Relaxed crystal structures

LiV2F7 (C2/c), relaxed in r2SCAN+U:
{"group": "C2/c", "cell": {"a": 17.114, "b": 4.78, "c": 5.494, "beta": 92.05}, "sites": [["Li", "4c", 0.25, 0.25, 0], ["V", "8f", 0.1059, 0.2444, 0.2938], ["F", "4e", 0, 0.3905, 0.25], ["F", "8f", 0.0733, 0.068, 0.5994], ["F", "8f", 0.1403, 0.4343, 0.9867], ["F", "8f", 0.2066, 0.0904, 0.3061]]}

VF5 (C2221), relaxed in r2SCAN+U:
{"group": "C222_1", "cell": {"a": 13.699, "b": 5.126, "c": 4.578}, "sites": [["V", "4a", 0.6083, 0, 0], ["F", "4b", 0, 0.6241, 0.25], ["F", "8c", 0.0924, 0.2115, 0.1899], ["F", "8c", 0.1897, 0.632, 0.2396]]}

LiMgVF7 (C2221), relaxed in PBE+U:
{"group": "C222_1", "cell": {"a": 20.791, "b": 4.804, "c": 4.695}, "sites": [["Mg", "4a", 0.5618, 0, 0], ["V", "4a", 0.8588, 0, 0], ["Li", "4a", 0.7131, 0, 0], ["F", "4b", 0, 0.6598, 0.25], ["F", "8c", 0.0839, 0.1846, 0.2749], ["F", "8c", 0.1408, 0.7001, 0.2275], ["F", "8c", 0.2081, 0.1755, 0.3027]]}

LiZnVF7 (P-1), relaxed in r2SCAN+U:
{"group": "P-1", "cell": {"a": 8.81, "b": 4.793, "c": 5.456, "alpha": 91.45, "beta": 91.66, "gamma": 75.16}, "sites": [["Li", "1d", 0.5, 0, 0], ["Li", "1h", 0.5, 0.5, 0.5], ["V", "2i", 0.2037, 0.1395, 0.3019], ["Zn", "2i", 0.2212, 0.6492, 0.8123], ["F", "2i", 0.0124, 0.3827, 0.2543], ["F", "2i", 0.1488, 0.0004, 0.5874], ["F", "2i", 0.137, 0.8592, 0.1171], ["F", "2i", 0.271, 0.2775, 1.0067], ["F", "2i", 0.2797, 0.4135, 0.4901], ["F", "2i", 0.3973, 0.8974, 0.3132], ["F", "2i", 0.4282, 0.7055, 0.8022]]}

NiVF7 (P-1), relaxed in r2SCAN+U:
{"group": "P-1", "cell": {"a": 8.458, "b": 5.024, "c": 5.361, "alpha": 89.96, "beta": 89, "gamma": 72.81}, "sites": [["V", "2i", 0.227, 0.1351, 0.2709], ["Ni", "2i", 0.2275, 0.6478, 0.7733], ["F", "2i", 0.007, 0.3598, 0.2454], ["F", "2i", 0.1577, 0.0005, 0.5523], ["F", "2i", 0.1594, 0.8826, 0.0928], ["F", "2i", 0.2673, 0.2934, 0.9873], ["F", "2i", 0.2635, 0.4079, 0.4529], ["F", "2i", 0.4199, 0.9143, 0.2933], ["F", "2i", 0.4342, 0.6825, 0.781]]}

LiNiVF7 (P-1), relaxed in r2SCAN+U:
{"group": "P-1", "cell": {"a": 8.822, "b": 4.77, "c": 5.414, "alpha": 91.13, "beta": 91.42, "gamma": 75.2}, "sites": [["Li", "1d", 0.5, 0, 0], ["Li", "1h", 0.5, 0.5, 0.5], ["V", "2i", 0.2053, 0.1432, 0.2961], ["Ni", "2i", 0.2151, 0.6515, 0.7998], ["F", "2i", 0.0127, 0.3865, 0.2511], ["F", "2i", 0.1481, 1.0042, 0.5857], ["F", "2i", 0.1399, 0.8641, 0.1095], ["F", "2i", 0.2732, 0.2856, 0.0021], ["F", "2i", 0.2797, 0.4204, 0.4857], ["F", "2i", 0.3982, 0.9025, 0.3136], ["F", "2i", 0.4235, 0.7063, 0.8033]]}

LiCoVF7 (P-1), relaxed in r2SCAN+U:
{"group": "P-1", "cell": {"a": 8.837, "b": 4.758, "c": 5.494, "alpha": 91.51, "beta": 91.86, "gamma": 75.93}, "sites": [["Li", "1d", 0.5, 0, 0], ["Li", "1h", 0.5, 0.5, 0.5], ["V", "2i", 0.2063, 0.1365, 0.2951], ["Co", "2i", 0.2165, 0.6482, 0.8012], ["F", "2i", 0.0165, 0.3821, 0.2502], ["F", "2i", 0.1503, -0.002, 0.5804], ["F", "2i", 0.138, 0.8558, 0.1134], ["F", "2i", 0.2723, 0.2761, 0.0027], ["F", "2i", 0.2824, 0.4146, 0.4826], ["F", "2i", 0.3979, 0.8962, 0.3113], ["F", "2i", 0.4264, 0.7046, 0.802]]}

LiCuVF7 (P-1), relaxed in r2SCAN+U:
{"group": "P-1", "cell": {"a": 8.625, "b": 4.897, "c": 5.509, "alpha": 94.14, "beta": 90.96, "gamma": 75.57}, "sites": [["Li", "1d", 0.5, 0, 0], ["Li", "1h", 0.5, 0.5, 0.5], ["V", "2i", 0.2064, 0.1371, 0.2958], ["Cu", "2i", 0.2088, 0.6527, 0.7951], ["F", "2i", 0.003, 0.3914, 0.2533], ["F", "2i", 0.1461, 0.0328, 0.5719], ["F", "2i", 0.1384, 0.8629, 0.1031], ["F", "2i", 0.2746, 0.2665, 0.0238], ["F", "2i", 0.2788, 0.4273, 0.4851], ["F", "2i", 0.4065, 0.8946, 0.3101], ["F", "2i", 0.4132, 0.7051, 0.8057]]}

LiCuVF7 (C2), relaxed in r2SCAN+U:
{"group": "C2", "cell": {"a": 4.864, "b": 20.027, "c": 4.642, "beta": 96.14}, "sites": [["Cu", "2a", 0, 0.567, 0], ["V", "2b", 0, 0.1402, 0.5], ["Li", "2a", 0, 0.7234, 0], ["Li", "2b", 0, 0.2858, 0.5], ["Cu", "2a", 0, 0.862, 0], ["V", "2b", 0, 0.4344, 0.5], ["F", "4c", 0.6453, 1.0008, 0.2724], ["F", "4c", 0.1549, 0.0808, 0.2754], ["F", "4c", 0.6751, 0.1405, 0.2275], ["F", "4c", 0.1561, 0.207, 0.2995], ["F", "4c", 0.6821, 0.2934, 0.2187], ["F", "4c", 0.1513, 0.3717, 0.2881], ["F", "4c", 0.6817, 0.4338, 0.2355]]}

LiCuVF7 (C2), relaxed in r2SCAN+U:
{"group": "C2", "cell": {"a": 4.932, "b": 19.881, "c": 4.506, "beta": 90.89}, "sites": [["Li", "2b", 0, 0.003, 0.5], ["Cu", "2a", 0, 0.5693, 0], ["V", "2b", 0, 0.1497, 0.5], ["Li", "2a", 0, 0.7198, 0], ["V", "2a", 0, 0.8639, 0], ["Cu", "2b", 0, 0.4315, 0.5], ["F", "4c", 0.652, 1.003, 0.2606], ["F", "4c", 0.1473, 0.0787, 0.2804], ["F", "4c", 0.6847, 0.144, 0.2353], ["F", "4c", 0.1751, 0.2058, 0.267], ["F", "4c", 0.6491, 0.2977, 0.2181], ["F", "4c", 0.1856, 0.3691, 0.2401], ["F", "4c", 0.6406, 0.4332, 0.2378]]}
